Relaxed structures from a DFT study of interstitial H near the interface of Si3N4 on Si(001)

They can include metastable forms and reference structures, such as a clean host or a free molecule. Learned potentials proposed many of the starting structures, and made any amorphous part.

A periodic cell (H19N72Si163, charge -1), relaxed in r2SCAN:
254
Lattice="11.5491 0 0 0 11.5491 0 0.5542 0.4135 28.1478" pbc="T T T"
N 6.931 3.548 0.048
N 11.473 5.138 0.043
Si 6.575 8.962 0.069
N 6.571 10.651 0.133
H 0.187 6.106 0.178
N 4.088 3.921 0.476
N 4.172 0.221 0.585
Si 9.748 0.547 0.772
Si 10.013 4.651 0.946
Si 9.717 8.545 1.017
Si 2.523 3.461 1.163
Si 5.701 3.782 1.233
Si 2.826 7.724 1.349
Si 2.564 11.525 1.255
Si 5.66 11.417 1.432
Si 5.224 7.829 1.567
Si 10.039 2.521 2.127
Si 2.143 5.658 2.361
Si 9.789 6.438 2.389
Si 5.911 5.797 2.526
Si 9.595 10.328 2.508
Si 6.089 1.889 2.605
Si 2.15 9.639 2.589
Si 2.316 1.806 2.731
Si 5.713 9.675 2.954
H 9.161 0.716 3.583
Si 8.191 1.99 3.72
Si 0.194 6.061 3.716
Si 0.216 2.179 3.751
Si 7.908 6.005 3.785
Si 11.619 9.903 3.766
Si 3.986 5.75 3.905
Si 7.799 9.866 4.015
Si 4.214 1.9 4.073
Si 3.827 9.722 4.232
Si 7.959 3.976 5.081
Si 0.194 4.107 5.115
Si 0.158 7.939 5.146
Si 11.638 0.252 5.179
Si 7.849 7.861 5.24
Si 4.07 3.897 5.316
Si 3.945 7.683 5.331
Si 7.721 0.251 5.369
Si 3.969 0.1 5.526
Si 9.827 4.034 6.519
Si 9.731 0.164 6.611
Si 2.072 4.015 6.57
Si 6.051 3.962 6.564
Si 2.01 7.838 6.622
Si 5.927 7.795 6.616
Si 9.799 7.845 6.561
Si 1.95 0.198 6.677
Si 5.906 11.636 6.825
Si 9.79 2.13 7.931
Si 9.806 5.927 7.938
Si 2.019 2.136 7.995
Si 5.942 2.105 8.021
Si 2.05 5.917 7.967
Si 5.968 5.874 7.959
Si 2.04 9.76 7.981
Si 9.785 9.756 7.959
Si 5.91 9.664 8.059
Si 3.978 2.133 9.324
Si 7.891 2.128 9.334
Si 4.004 5.928 9.294
Si 7.881 5.924 9.32
Si 11.703 5.912 9.345
Si 11.667 2.133 9.361
Si 3.965 9.721 9.358
Si 7.866 9.709 9.361
Si 11.692 9.724 9.363
Si 3.997 0.156 10.615
Si 7.878 0.16 10.617
Si 11.703 0.156 10.637
Si 7.866 4.047 10.729
Si 3.975 4.051 10.702
Si 3.98 7.8 10.736
Si 11.702 4.043 10.755
Si 7.861 7.791 10.757
Si 11.713 7.795 10.76
Si 5.936 0.203 11.935
Si 2.087 0.181 11.976
Si 9.787 11.652 11.979
Si 2.092 4.064 12.119
Si 5.899 4.069 12.056
Si 9.784 4.054 12.106
Si 5.902 7.807 12.115
Si 9.784 7.761 12.124
Si 2.093 7.796 12.154
Si 9.799 2.04 13.279
Si 5.873 2.109 13.324
Si 2.061 9.833 13.348
Si 5.966 9.851 13.291
Si 2.135 2.083 13.368
Si 9.788 9.739 13.368
Si 2.12 5.907 13.634
Si 5.869 5.895 13.577
Si 9.793 5.899 13.612
Si 7.846 2.005 14.54
Si 11.719 2.007 14.61
Si 4.037 10.005 14.587
Si 7.854 9.723 14.69
Si 11.698 9.762 14.734
Si 4.019 2.179 14.804
Si 7.801 5.832 14.936
Si 11.748 5.908 15.015
Si 4.017 5.912 15.134
Si 7.847 11.705 15.937
Si 4.116 8.208 15.992
Si 11.638 11.711 16.039
Si 4.011 0.268 16.141
Si 7.87 3.728 16.088
Si 11.718 3.774 16.115
Si 7.767 7.854 16.163
Si 11.834 7.965 16.268
Si 3.998 3.793 16.585
H 9.607 9.781 17.148
Si 9.679 0.669 17.301
Si 9.8 3.14 17.297
Si 9.737 8.293 17.326
Si 2.357 8.672 17.416
Si 6.029 11.692 17.403
Si 1.992 11.779 17.415
Si 5.907 8.523 17.48
Si 6.179 3.209 17.654
Si 1.816 3.303 17.746
N 6.072 10.124 18.2
N 2.114 10.24 18.279
N 6.289 1.543 18.468
N 1.634 1.634 18.497
N 2.774 7.432 18.572
H 6.382 6.653 18.808
N 5.663 7.371 18.76
N 9.819 3.993 18.883
H 11.589 7.179 18.931
H 6.807 10.088 18.917
N 6.663 4.332 18.951
N 1.351 4.525 18.953
N 4.031 5.099 19.447
Si 4.186 6.833 19.426
Si 9.934 11.155 19.419
N 11.138 9.89 19.457
Si 1.361 7.332 19.569
Si 9.828 8.714 19.628
Si 8.241 4.066 19.679
Si 11.345 4.245 19.768
Si 1.251 10.146 19.813
Si 0.794 1.364 20.066
N 8.755 10.078 20.138
N 10.68 0.868 20.243
Si 6.434 1.683 20.226
Si 5.385 4.3 20.196
Si 2.486 4.892 20.279
H 10.061 1.649 20.434
N 7.842 2.619 20.622
N 1.64 8.732 20.576
N 5.123 2.703 20.708
N 0.521 2.924 20.669
N 1.76 6.33 20.841
N 1.603 11.533 20.825
H 4.026 10.262 20.878
N 9.312 7.762 20.998
N 8.412 5.05 21.091
H 6.149 8.663 21.051
N 4.17 7.175 21.2
N 10.969 5.068 21.276
N 6.011 0.559 21.512
H 6.544 5.79 21.607
Si 2.592 7.725 21.556
Si 8.368 9.217 21.619
N 5.802 5.104 21.668
Si 9.614 6.153 21.692
N 3.115 4.374 21.823
N 6.641 9.215 21.753
N 4.008 10.396 21.891
Si 8.321 3.589 22.001
Si 11.271 3.49 22.057
Si 4.906 1.794 22.166
Si 4.31 5.705 22.224
Si 2.673 11.472 22.244
Si 5.721 10.571 22.306
N 3.19 1.575 22.37
N 9.805 2.776 22.385
H 11.623 8.781 22.526
Si 2.53 3.108 22.849
H 11.046 11.578 22.81
N 11.333 7.978 23.072
N 2.432 8.083 23.141
N 0.846 3.05 23.228
N 8.989 9.544 23.243
N 9.312 6.424 23.422
N 8.014 3.814 23.71
N 5.463 2.032 23.82
N 2.122 10.841 23.819
N 10.916 11.53 23.82
N 8.245 0.949 23.866
Si 9.128 2.419 23.913
N 4.25 5.95 23.924
Si 9.841 8.09 23.851
Si 1.126 7.435 23.964
N 6.074 10.822 24.011
N 1.386 5.792 24.11
H 4.462 7.927 24.249
Si 9.253 11.087 24.194
Si 2.691 9.252 24.344
N 3.114 3.532 24.381
Si 6.609 0.881 24.454
Si 8.413 5.335 24.483
H 0.631 5.275 24.555
N 4.327 8.825 24.705
Si 2.861 5.207 24.754
Si 0.825 11.551 24.786
Si 12.011 2.754 24.855
N 7.067 6.314 24.884
Si 5.526 5.643 25.029
N 10.305 2.527 25.072
Si 4.496 2.797 25.08
Si 5.583 9.771 25.303
N 1.425 8.442 25.355
N 1.324 1.497 25.541
N 10.116 8.409 25.572
N 5.282 4.136 25.794
N 11.975 4.09 25.92
N 8.829 10.845 25.866
N 9.144 4.907 26.002
N 6.589 1.008 26.193
N 11.914 10.729 26.156
N 3.948 1.741 26.327
Si 10.326 3.738 26.255
N 7 8.849 26.288
Si 11.681 9.055 26.293
Si 8.836 9.236 26.375
N 2.865 5.34 26.486
Si 6.798 7.085 26.45
N 4.758 10.585 26.524
N 5.228 6.515 26.579
Si 8.017 0.404 27.042
Si 5.053 0.636 27.016
Si 2.329 1.735 26.959
H 4.063 10.036 27.014
Si 4.488 5.053 27.086
Si 1.459 4.605 27.164
H 10.256 3.278 27.633
Si 8.64 5.112 27.687
N 7.828 6.602 27.687
Si 12.003 11.12 27.834
N 9.043 1.371 27.876
N 2.09 3.209 27.949
N 2.057 11.903 28.007
H 7.841 2.996 28.141
H 8.409 7.336 28.084
H 3 8.309 28.063
N 8.854 9.02 28.082
N 11.605 9.292 28.054

A periodic cell (H19N72Si163, charge +1), relaxed in HSE06:
254
Lattice="11.5491 0 0 0 11.5491 0 0.5542 0.4135 28.1478" pbc="T T T"
N 6.86 3.559 0.028
Si 6.559 8.962 0.021
N 11.409 5.038 0.094
N 6.576 10.655 0.122
H 0.138 5.991 0.29
N 4.039 3.947 0.468
N 4.151 0.209 0.572
Si 9.783 0.679 0.581
Si 9.721 8.459 0.931
Si 9.924 4.595 0.961
Si 2.486 3.466 1.144
Si 5.639 3.814 1.212
Si 2.547 11.518 1.244
Si 2.832 7.711 1.341
Si 5.644 11.418 1.407
Si 5.224 7.833 1.544
Si 9.958 2.436 2.226
H 9.506 11.378 2.175
Si 2.139 5.655 2.356
Si 9.782 6.398 2.395
Si 5.891 5.81 2.515
Si 5.982 1.923 2.569
Si 2.197 9.624 2.584
Si 2.277 1.806 2.703
Si 9.686 9.919 2.705
Si 5.719 9.673 2.924
Si 8.021 2.152 3.725
Si 0.202 6.041 3.716
Si 0.208 2.134 3.783
Si 7.875 6.039 3.783
Si 3.976 5.765 3.898
Si 0.2 9.826 3.873
Si 7.776 9.792 4.047
Si 4.149 1.925 4.064
Si 3.859 9.727 4.238
Si 0.183 4.091 5.12
Si 7.935 4.066 5.128
Si 0.169 0.223 5.22
Si 7.907 0.263 5.242
Si 0.198 7.868 5.209
Si 4.053 3.92 5.311
Si 3.959 7.687 5.331
Si 7.844 7.83 5.305
Si 4.013 0.118 5.504
Si 9.832 4.045 6.53
Si 9.815 0.167 6.624
Si 2.069 4.017 6.572
Si 6.024 4.017 6.573
Si 5.919 7.811 6.641
Si 9.818 7.838 6.589
Si 2.024 0.197 6.705
Si 6.018 0.175 6.698
Si 2.051 7.821 6.657
Si 9.816 2.141 7.934
Si 2.045 2.146 8.003
Si 5.984 2.136 7.994
Si 2.065 5.904 7.988
Si 5.966 5.904 7.989
Si 9.817 5.927 7.963
Si 5.977 9.745 7.991
Si 2.073 9.759 7.992
Si 9.81 9.755 7.974
Si 4.014 2.145 9.31
Si 7.913 2.141 9.333
Si 4.013 5.933 9.315
Si 7.89 5.934 9.333
Si 4.024 9.767 9.322
Si 11.691 2.143 9.364
Si 11.718 5.918 9.358
Si 7.886 9.729 9.358
Si 11.722 9.736 9.369
Si 4.02 0.177 10.609
Si 7.894 0.175 10.616
Si 11.718 0.167 10.639
Si 4.003 4.053 10.706
Si 7.884 4.054 10.735
Si 4.018 7.835 10.712
Si 11.719 4.049 10.761
Si 7.873 7.808 10.756
Si 11.73 7.807 10.762
Si 5.952 0.216 11.934
Si 2.106 0.197 11.968
Si 9.801 11.665 11.978
Si 2.113 4.069 12.114
Si 5.919 4.075 12.062
Si 9.8 4.065 12.107
Si 2.123 7.823 12.134
Si 5.919 7.82 12.115
Si 9.799 7.777 12.121
Si 5.885 2.117 13.326
Si 9.809 2.052 13.277
Si 2.075 9.849 13.339
Si 5.979 9.864 13.288
Si 2.147 2.093 13.365
Si 9.796 9.753 13.365
Si 2.143 5.924 13.613
Si 5.883 5.906 13.574
Si 9.804 5.913 13.606
Si 7.857 2.015 14.537
Si 11.729 2.019 14.602
Si 4.047 10.018 14.579
Si 7.864 9.735 14.688
Si 11.709 9.775 14.721
Si 4.027 2.186 14.799
Si 7.814 5.843 14.932
Si 11.765 5.923 14.996
Si 4.027 5.917 15.126
Si 7.852 11.719 15.932
Si 4.12 8.216 15.979
Si 11.645 11.723 16.026
Si 4.016 0.275 16.135
Si 7.869 3.736 16.083
Si 11.72 3.788 16.102
Si 7.773 7.866 16.156
Si 11.842 7.978 16.252
Si 3.997 3.8 16.576
H 9.621 9.807 17.126
Si 9.689 0.68 17.283
Si 9.8 3.15 17.286
Si 9.746 8.316 17.307
Si 2.358 8.684 17.4
Si 6.032 11.701 17.395
Si 1.993 11.789 17.403
Si 5.906 8.533 17.469
Si 6.173 3.212 17.648
Si 1.811 3.307 17.735
N 6.084 10.133 18.18
N 2.112 10.248 18.26
N 1.629 1.642 18.481
N 6.283 1.552 18.461
N 2.769 7.438 18.551
N 5.65 7.379 18.742
H 6.374 6.67 18.804
N 9.81 3.995 18.873
N 6.654 4.334 18.943
N 1.342 4.525 18.943
H 11.584 7.193 18.892
H 6.821 10.095 18.891
N 4.021 5.103 19.436
Si 4.176 6.836 19.408
N 11.139 9.891 19.439
Si 9.94 11.156 19.395
Si 1.355 7.337 19.538
Si 9.832 8.719 19.613
Si 8.231 4.07 19.668
Si 11.336 4.248 19.755
Si 1.25 10.152 19.789
Si 0.788 1.369 20.043
N 8.762 10.08 20.118
N 10.679 0.87 20.224
Si 6.42 1.701 20.215
Si 5.376 4.307 20.185
Si 2.475 4.9 20.261
H 10.059 1.652 20.4
N 7.827 2.632 20.619
N 1.634 8.734 20.551
N 5.108 2.713 20.699
N 0.507 2.927 20.656
N 1.746 6.336 20.818
N 1.599 11.539 20.804
H 3.996 10.233 20.887
N 9.309 7.772 20.991
H 6.139 8.675 21.044
N 8.397 5.058 21.081
N 4.158 7.174 21.184
N 10.953 5.068 21.266
N 5.999 0.58 21.51
Si 2.581 7.724 21.525
H 6.525 5.794 21.596
Si 8.36 9.227 21.591
N 5.787 5.106 21.662
Si 9.6 6.157 21.676
N 6.634 9.24 21.73
N 3.097 4.381 21.811
N 3.997 10.411 21.891
Si 11.25 3.491 22.038
Si 8.305 3.602 21.99
Si 4.886 1.805 22.15
Si 4.289 5.705 22.203
Si 2.658 11.486 22.22
Si 5.709 10.588 22.282
N 3.174 1.585 22.361
N 9.786 2.784 22.383
H 11.603 8.733 22.447
Si 2.507 3.116 22.828
H 11.019 11.608 22.802
N 11.315 7.973 23.05
N 2.417 8.091 23.111
N 0.824 3.053 23.214
N 8.974 9.555 23.226
N 9.284 6.433 23.412
N 8.002 3.824 23.706
N 5.436 2.041 23.814
Si 9.821 8.097 23.811
N 2.096 10.857 23.801
N 10.888 11.554 23.81
N 8.225 0.961 23.873
Si 9.11 2.431 23.904
N 4.224 5.948 23.913
Si 1.114 7.439 23.929
N 6.06 10.829 23.997
N 1.374 5.8 24.096
H 4.429 7.939 24.237
Si 9.229 11.094 24.167
Si 2.67 9.267 24.302
Si 6.582 0.89 24.43
N 3.075 3.527 24.378
H 0.608 5.281 24.508
Si 8.391 5.344 24.468
Si 2.836 5.204 24.743
N 4.299 8.837 24.691
Si 11.994 2.762 24.836
Si 0.8 11.558 24.76
N 7.04 6.305 24.892
Si 5.493 5.642 25.016
N 10.283 2.547 25.075
Si 4.462 2.796 25.066
N 1.408 8.451 25.318
Si 5.559 9.781 25.275
N 1.282 1.496 25.545
N 10.099 8.411 25.545
N 5.232 4.141 25.79
N 8.809 10.845 25.849
N 11.962 4.105 25.897
N 9.119 4.921 26.011
N 11.884 10.728 26.133
N 6.558 1.004 26.177
Si 10.321 3.773 26.23
Si 11.658 9.05 26.232
N 3.92 1.728 26.317
N 6.99 8.849 26.283
Si 8.82 9.233 26.341
Si 6.767 7.081 26.44
N 2.822 5.341 26.489
N 4.763 10.568 26.533
N 5.195 6.52 26.568
Si 2.305 1.727 26.941
Si 5.028 0.626 26.996
H 4.045 10.021 26.985
Si 7.978 11.935 26.993
Si 4.445 5.064 27.069
Si 1.428 4.584 27.158
H 10.294 3.332 27.631
Si 8.578 5.11 27.672
N 7.784 6.606 27.698
N 9.003 1.374 27.835
Si 12.016 11.065 27.799
N 2.056 3.187 27.943
N 11.604 9.277 28.016
N 2.018 11.894 28.01
H 7.729 3.004 28.082
H 8.383 7.335 28.068
H 2.993 8.317 28.064
N 8.849 9.021 28.057

A periodic cell (H19N72Si163, net moment 1 μB), relaxed in HSE06:
254
Lattice="11.5491 0 0 0 11.5491 0 0.5542 0.4135 28.1478" pbc="T T T"
N 6.832 3.585 0.021
Si 6.569 9.002 0.032
N 11.409 5.031 0.109
N 6.584 10.702 0.101
H 0.1 5.999 0.275
N 4.029 3.953 0.478
N 4.135 0.201 0.569
Si 9.573 0.626 0.578
Si 9.926 4.564 0.981
Si 9.733 8.465 0.96
Si 2.476 3.47 1.153
Si 5.632 3.829 1.22
Si 2.523 11.518 1.245
Si 2.844 7.72 1.357
Si 5.641 11.438 1.396
Si 5.238 7.857 1.552
H 8.894 11.24 1.629
Si 9.942 2.376 2.203
Si 2.142 5.66 2.366
Si 9.791 6.393 2.39
Si 5.903 5.826 2.518
Si 5.981 1.935 2.572
Si 2.202 9.627 2.601
Si 2.268 1.803 2.708
Si 9.776 9.985 2.682
Si 5.764 9.696 2.925
Si 8.03 2.151 3.725
Si 0.203 6.033 3.725
Si 0.186 2.105 3.77
Si 7.892 6.044 3.785
Si 3.987 5.771 3.9
Si 0.215 9.774 3.901
Si 7.854 9.81 4.005
Si 4.146 1.925 4.064
Si 3.89 9.732 4.229
Si 0.188 4.068 5.109
Si 7.941 4.065 5.126
Si 0.186 0.194 5.213
Si 7.917 0.259 5.232
Si 0.238 7.841 5.241
Si 4.062 3.92 5.311
Si 3.981 7.693 5.333
Si 7.871 7.854 5.285
Si 4.025 0.117 5.506
Si 9.841 4.04 6.527
Si 9.828 0.161 6.615
Si 2.074 4.005 6.569
Si 6.034 4.016 6.574
Si 5.948 7.814 6.632
Si 9.837 7.833 6.587
Si 2.033 0.184 6.707
Si 6.034 0.172 6.695
Si 2.084 7.796 6.679
Si 9.828 2.134 7.93
Si 2.059 2.135 8.002
Si 5.995 2.132 7.993
Si 2.092 5.883 8.001
Si 5.982 5.906 7.985
Si 9.829 5.923 7.96
Si 2.088 9.747 7.995
Si 5.988 9.742 7.99
Si 9.822 9.752 7.97
Si 4.027 2.139 9.312
Si 7.926 2.137 9.331
Si 4.036 5.921 9.324
Si 7.903 5.928 9.334
Si 4.037 9.759 9.325
Si 11.703 2.138 9.362
Si 11.732 5.913 9.356
Si 0.184 9.731 9.368
Si 7.899 9.725 9.356
Si 4.032 0.171 10.611
Si 7.904 0.171 10.617
Si 11.729 0.163 10.639
Si 4.021 4.043 10.713
Si 7.895 4.049 10.735
Si 4.029 7.828 10.714
Si 11.731 4.045 10.76
Si 7.884 7.804 10.755
Si 11.741 7.803 10.761
Si 5.964 0.211 11.937
Si 2.116 0.194 11.97
Si 9.811 11.661 11.979
Si 2.125 4.065 12.115
Si 5.934 4.067 12.069
Si 9.812 4.061 12.108
Si 2.132 7.819 12.136
Si 5.93 7.815 12.117
Si 9.809 7.773 12.121
Si 9.818 2.048 13.279
Si 5.895 2.11 13.332
Si 2.083 9.846 13.341
Si 5.988 9.859 13.29
Si 2.156 2.09 13.368
Si 9.805 9.749 13.366
Si 2.151 5.92 13.615
Si 5.893 5.901 13.577
Si 9.812 5.91 13.607
Si 7.867 2.011 14.541
Si 11.737 2.017 14.606
Si 4.055 10.015 14.582
Si 7.872 9.731 14.691
Si 11.716 9.773 14.723
Si 4.035 2.183 14.803
Si 7.822 5.84 14.935
Si 11.772 5.92 14.999
Si 4.034 5.915 15.129
Si 7.86 11.714 15.935
Si 4.125 8.215 15.984
Si 11.65 11.72 16.029
Si 4.021 0.272 16.139
Si 7.874 3.733 16.086
Si 11.724 3.786 16.108
Si 7.779 7.862 16.161
Si 11.847 7.976 16.256
Si 4.001 3.797 16.582
H 9.625 9.804 17.13
Si 9.694 0.677 17.288
Si 9.802 3.148 17.293
Si 9.751 8.313 17.314
Si 2.361 8.685 17.404
Si 6.038 11.7 17.396
Si 1.996 11.788 17.409
Si 5.911 8.53 17.474
Si 6.178 3.211 17.652
Si 1.813 3.306 17.742
N 6.09 10.131 18.182
N 2.112 10.248 18.265
N 1.63 1.641 18.485
N 6.289 1.551 18.461
N 2.772 7.439 18.555
H 6.375 6.671 18.814
N 5.653 7.381 18.75
N 9.808 3.995 18.877
N 6.655 4.335 18.945
N 1.343 4.525 18.948
H 11.589 7.194 18.893
H 6.826 10.093 18.895
N 4.022 5.106 19.434
Si 4.177 6.839 19.417
N 11.139 9.886 19.442
Si 9.939 11.151 19.4
Si 1.358 7.338 19.543
Si 9.831 8.714 19.621
Si 8.231 4.071 19.676
Si 11.334 4.249 19.761
Si 1.249 10.151 19.795
Si 0.785 1.368 20.049
N 8.761 10.075 20.12
N 10.676 0.867 20.224
Si 6.418 1.702 20.218
Si 5.373 4.308 20.186
Si 2.478 4.903 20.265
H 10.056 1.646 20.415
N 7.822 2.634 20.624
N 1.637 8.734 20.553
N 5.101 2.712 20.691
N 0.501 2.925 20.656
N 1.746 6.337 20.822
N 1.594 11.538 20.808
H 3.985 10.253 20.881
N 9.304 7.767 20.994
H 6.14 8.679 21.029
N 8.398 5.058 21.089
N 4.156 7.174 21.19
N 10.952 5.068 21.269
N 5.988 0.578 21.504
Si 2.579 7.726 21.535
H 6.533 5.785 21.602
Si 8.357 9.224 21.597
N 5.786 5.106 21.66
Si 9.601 6.157 21.691
N 6.63 9.24 21.722
N 3.102 4.383 21.811
N 3.987 10.413 21.888
Si 11.246 3.49 22.041
Si 8.304 3.601 22
Si 4.874 1.806 22.145
Si 4.293 5.706 22.212
Si 2.649 11.486 22.232
Si 5.7 10.584 22.28
N 3.163 1.588 22.353
N 9.783 2.779 22.381
H 11.597 8.755 22.484
Si 2.506 3.121 22.831
H 11.018 11.595 22.805
N 11.309 7.972 23.057
N 2.411 8.097 23.118
N 0.826 3.06 23.208
N 8.97 9.552 23.226
N 9.286 6.429 23.426
N 8.003 3.822 23.712
N 5.422 2.046 23.802
Si 9.817 8.097 23.83
N 2.088 10.86 23.808
N 10.882 11.547 23.812
N 8.215 0.963 23.868
Si 9.112 2.428 23.91
N 4.232 5.948 23.919
Si 1.11 7.444 23.941
N 6.049 10.826 23.988
N 1.375 5.806 24.101
H 4.428 7.939 24.232
Si 9.221 11.094 24.171
Si 2.665 9.271 24.314
Si 6.564 0.89 24.414
N 3.073 3.533 24.377
H 0.619 5.288 24.538
Si 8.4 5.332 24.493
N 4.299 8.836 24.687
Si 12.001 2.777 24.833
Si 2.838 5.209 24.751
Si 0.786 11.562 24.778
N 7.049 6.3 24.907
Si 5.5 5.641 25.031
N 10.298 2.553 25.06
Si 4.453 2.793 25.073
N 1.403 8.461 25.324
Si 5.56 9.78 25.28
N 1.279 1.504 25.541
N 10.094 8.422 25.554
N 5.224 4.139 25.795
N 8.788 10.852 25.84
N 11.961 4.115 25.892
N 9.121 4.891 26.031
N 6.511 1.004 26.147
N 11.869 10.74 26.151
N 3.898 1.727 26.317
Si 10.322 3.735 26.262
N 6.987 8.858 26.288
Si 11.659 9.063 26.254
Si 8.819 9.249 26.356
N 2.82 5.348 26.493
Si 6.773 7.09 26.455
N 4.742 10.562 26.527
N 5.202 6.517 26.578
Si 7.958 0.447 26.95
Si 5.003 0.621 26.991
Si 2.284 1.728 26.953
H 4.041 10.003 26.99
Si 4.441 5.065 27.078
Si 1.421 4.589 27.162
N 8.974 1.547 27.626
H 10.398 3.353 27.677
Si 8.579 5.114 27.69
N 7.809 6.625 27.697
Si 11.943 11.097 27.836
N 2.055 3.196 27.946
H 7.702 3.03 28.034
N 11.601 9.27 28.022
N 1.982 11.909 28.023
H 8.399 7.358 28.074
H 3.004 8.321 28.08
N 8.852 9.051 28.074
